Relaxed surfaces of GeTiHf2O8 (I-4)

Miller indices refer to the conventional cell with roughly a = 4.9 Å, c = 10.6 Å. A slab's termination, or an adsorbate's site, needn't be the most stable one. Unless it was free, the lattice is the bulk crystal's, which may come from another functional.

A (001) slab (2 Ge, 4 Hf, 16 O and 2 Ti atoms), relaxed in r2SCAN+rVV10 with the first 8 atoms held:
24
Lattice="4.8915 0 0 0 4.8915 0 0 0 24.5711" pbc="T T F"
Ge 0 0 10.983
Hf 2.446 2.446 10.983
O 1.247 0.892 11.87
O 3.645 3.999 11.87
O 3.522 1.574 12.701
O 1.369 3.317 12.701
Hf 2.446 0 13.584
Ti 0 2.446 13.584
O 3.708 1.066 7.477
O 1.183 3.825 7.477
Ti 2.446 0 8.281
Hf 0 2.446 8.442
O 1.532 1.343 9.196
O 3.359 3.549 9.196
O 3.993 1.26 10.137
O 0.898 3.632 10.137
O 0.873 1.042 14.414
O 4.018 3.849 14.414
O 3.386 1.264 15.393
O 1.505 3.627 15.393
Hf 0 0 16.105
Ge 2.446 2.446 16.364
O 1.229 1.357 17.067
O 3.663 3.534 17.067

A (100) slab (5 Ge, 10 Hf, 40 O and 5 Ti atoms), relaxed in r2SCAN+rVV10:
60
Lattice="4.8915 0 0 0 10.402 0 0 0 27.2768" pbc="T T F"
O 3.545 4.185 7.706
O 1.181 6.507 7.656
O 3.772 1.423 7.853
O 0.765 9.347 7.932
Ge 4.604 0.107 8.688
Ti 2.851 2.861 8.715
Hf 0.056 5.255 8.656
Hf 1.946 7.921 8.828
O 1.081 3.463 9.214
O 3.237 9.596 9.407
O 3.845 6.887 9.527
O 0.693 0.81 10.034
O 3.645 4.23 10.223
O 1.345 6.132 10.174
O 3.163 1.825 10.3
O 1.063 8.639 10.484
Hf 4.878 2.513 11.159
Ge 2.413 5.119 11.152
Ti 4.72 7.477 11.189
Hf 2.325 10.387 11.171
O 3.457 8.585 11.929
O 1.176 4.217 12.009
O 1.483 1.641 12.317
O 3.424 6.029 12.275
O 3.949 0.845 12.385
O 0.881 6.843 12.655
O 3.782 3.446 12.772
O 1.281 9.507 12.844
Ge 0 0.016 13.638
Ti 2.446 2.497 13.638
Hf 0 5.114 13.638
Hf 2.446 7.829 13.638
O 3.611 9.507 14.433
O 1.109 3.446 14.505
O 4.01 6.843 14.621
O 0.942 0.845 14.892
O 3.409 1.641 14.96
O 1.468 6.029 15.002
O 3.715 4.217 15.268
O 1.435 8.585 15.348
Hf 0.014 2.513 16.118
Ge 2.478 5.119 16.125
Ti 0.171 7.477 16.087
Hf 2.566 10.387 16.106
O 3.829 8.639 16.793
O 1.728 1.825 16.977
O 1.246 4.23 17.054
O 3.546 6.132 17.103
O 4.199 0.81 17.243
O 1.047 6.887 17.749
O 1.654 9.596 17.87
O 3.811 3.463 18.063
Hf 2.946 7.921 18.448
Ge 0.288 0.107 18.589
Ti 2.04 2.861 18.562
Hf 4.836 5.255 18.62
O 4.127 9.347 19.345
O 1.119 1.423 19.424
O 1.347 4.185 19.571
O 3.71 6.507 19.621

A (114) slab (5 Ge, 10 Hf, 40 O and 5 Ti atoms), relaxed in r2SCAN+rVV10 with the first 24 atoms held:
60
Lattice="6.9177 0 0 3.4588 8.6547 0 0 0 26.1301" pbc="T T F"
Ti 1.729 0.541 11.478
Hf 5.188 0.541 11.478
O 1.946 3.154 11.657
O 4.836 7.399 11.724
O 8.999 7.168 11.898
O 7.062 1.353 11.972
O 4.971 2.753 11.959
O 6.667 5.575 12.056
O 3.71 5.228 12.317
O 3.314 0.79 12.394
Ge 3.459 3.486 12.517
Hf 6.918 3.486 12.517
Hf 5.188 6.431 13.556
Ti 8.647 6.431 13.556
O 5.405 0.389 13.736
O 8.295 4.635 13.803
O 5.54 4.403 13.977
O 4.971 8.643 14.037
O 3.208 2.81 14.135
O 7.062 7.243 14.05
O 7.168 2.464 14.395
O 3.314 6.681 14.473
Hf 3.459 0.722 14.595
Ge 6.918 0.722 14.595
O 5.019 0.207 7.541
O 1.299 0.061 7.63
O 2.832 2.555 7.903
Ge 6.619 0.547 8.212
Hf 3.159 0.67 8.32
O 6.639 2.389 8.298
Hf 1.765 3.347 9.424
Ti 5.285 3.249 9.461
O 5.402 5.813 9.566
O 8.428 5.555 9.745
O 4.621 1.616 9.78
O 3.603 4.189 9.799
O 10.004 8.285 9.813
O 1.901 1.351 9.873
O 7.037 8.013 10.173
O 6.783 3.607 10.403
Ge 6.894 6.259 10.392
Hf 3.508 6.24 10.452
Hf 1.626 3.657 15.646
Ti 5.179 3.682 15.682
O 5.375 6.133 15.724
O 4.954 1.874 15.978
O 2.145 1.716 16.187
O 10.246 8.605 16.154
O 8.271 5.836 16.305
O 3.497 4.419 16.395
O 7.265 8.363 16.388
O 6.712 3.836 16.598
Hf 3.421 6.55 16.658
Ge 6.746 6.702 16.677
Hf 5.557 0.658 17.737
Ti 2.16 0.658 17.79
O 5.471 7.298 17.861
O 9.337 7.422 18.135
O 0.518 1.172 18.42
O 3.71 1.102 18.594

A (105) slab (6 Ge, 12 Hf, 48 O and 6 Ti atoms), relaxed in r2SCAN+rVV10 with the first 28 atoms held:
72
Lattice="4.8915 0 0 -2.4458 13.2889 0 0 0 27.9034" pbc="T T F"
Ge 2.446 12.859 11.796
O 3.317 3.483 11.998
O 3.999 1.064 12.124
Ti 2.446 5.089 12.275
O -1.199 8.831 12.545
O -1.077 6.236 12.746
O 1.574 1.502 12.841
Hf 0 10.608 12.753
O -1.554 12.058 13.1
Hf 0 2.838 13.232
O 1.199 7.189 13.243
O 1.077 4.632 13.428
Ge 2.446 8.357 13.71
O 0.872 12.271 13.913
O 1.554 9.852 14.039
Ti 2.446 0.588 14.189
O 3.693 4.33 14.459
O 3.815 1.735 14.66
Hf 0 6.107 14.668
O -0.872 10.29 14.755
O 3.338 7.557 15.015
Hf 2.446 11.626 15.146
O 1.199 2.688 15.158
O 1.077 0.131 15.342
Ge 2.446 3.856 15.625
O 0.872 7.77 15.827
O 1.554 5.351 15.953
Ti 0 9.375 16.104
O 3.346 7.249 7.586
O -0.701 10.195 8.219
Ge -0.638 8.495 8.399
O 1.082 4.751 8.584
Hf 2.244 6.283 9.013
O 0.809 7.764 9.134
O 1.684 10.721 9.055
O 3.229 0.337 9.4
O 3.541 2.979 9.379
Hf 0.034 11.846 9.502
Ge -0.066 4.071 9.755
O 3.328 8.188 10.009
O -0.978 5.603 10.162
Ti 2.344 9.834 10.386
O 1.154 0.043 10.564
Hf 2.568 1.774 10.712
O -1.069 10.795 10.908
O 0.927 3.242 10.986
O 1.536 6.091 10.978
Hf -0.052 7.362 11.344
O 1.225 11.663 11.335
O 1.016 9.134 11.483
O 1.269 13.099 16.336
Hf 0.026 1.583 16.558
O 1.465 10.475 16.586
O 3.405 3.053 16.887
O -0.949 5.855 16.877
O -1.044 11.325 17.004
Hf 2.28 7.136 17.222
O -1.145 8.796 17.378
Ge 0.185 12.457 17.565
O 0.979 3.141 17.773
O 1.534 0.56 17.878
Ti -0.011 4.776 18.065
Hf 2.55 10.297 18.38
O 1.304 5.867 18.532
O 4.08 1.24 18.584
O 1.635 8.591 18.556
O 1.257 11.918 18.815
Hf 2.584 2.548 18.897
O 3.715 4.104 19.344
Ti 0.506 0.131 19.49
O -1.372 11.727 19.675
O 1.521 1.41 20.262

A (001) slab (3 Ge, 6 Hf, 24 O and 3 Ti atoms), relaxed in r2SCAN+rVV10 with the first 16 atoms held:
36
Lattice="4.8915 0 0 0 4.8915 0 0 0 29.7721" pbc="T T F"
O 1.247 0.892 11.87
O 3.645 3.999 11.87
O 3.522 1.574 12.701
O 1.369 3.317 12.701
Hf 2.446 0 13.584
Ti 0 2.446 13.584
O 0.872 1.077 14.466
O 4.02 3.815 14.466
O 3.338 1.199 15.297
O 1.554 3.693 15.297
Hf 0 0 16.184
Ge 2.446 2.446 16.184
O 1.199 1.554 17.071
O 3.693 3.338 17.071
O 3.815 0.872 17.902
O 1.077 4.02 17.902
O 3.708 1.065 7.478
O 1.184 3.827 7.478
Ti 2.446 0 8.282
Hf 0 2.446 8.442
O 1.534 1.346 9.196
O 3.357 3.545 9.196
O 3.994 1.255 10.136
O 0.897 3.636 10.136
Ge 0 0 10.993
Hf 2.446 2.446 10.975
Ti 2.446 0 18.796
Hf 0 2.446 18.777
O 1.57 1.406 19.617
O 3.322 3.486 19.617
O 3.946 1.176 20.592
O 0.946 3.715 20.592
Hf 2.446 2.446 21.306
Ge 0 0 21.564
O 1.215 1.091 22.268
O 3.677 3.8 22.268
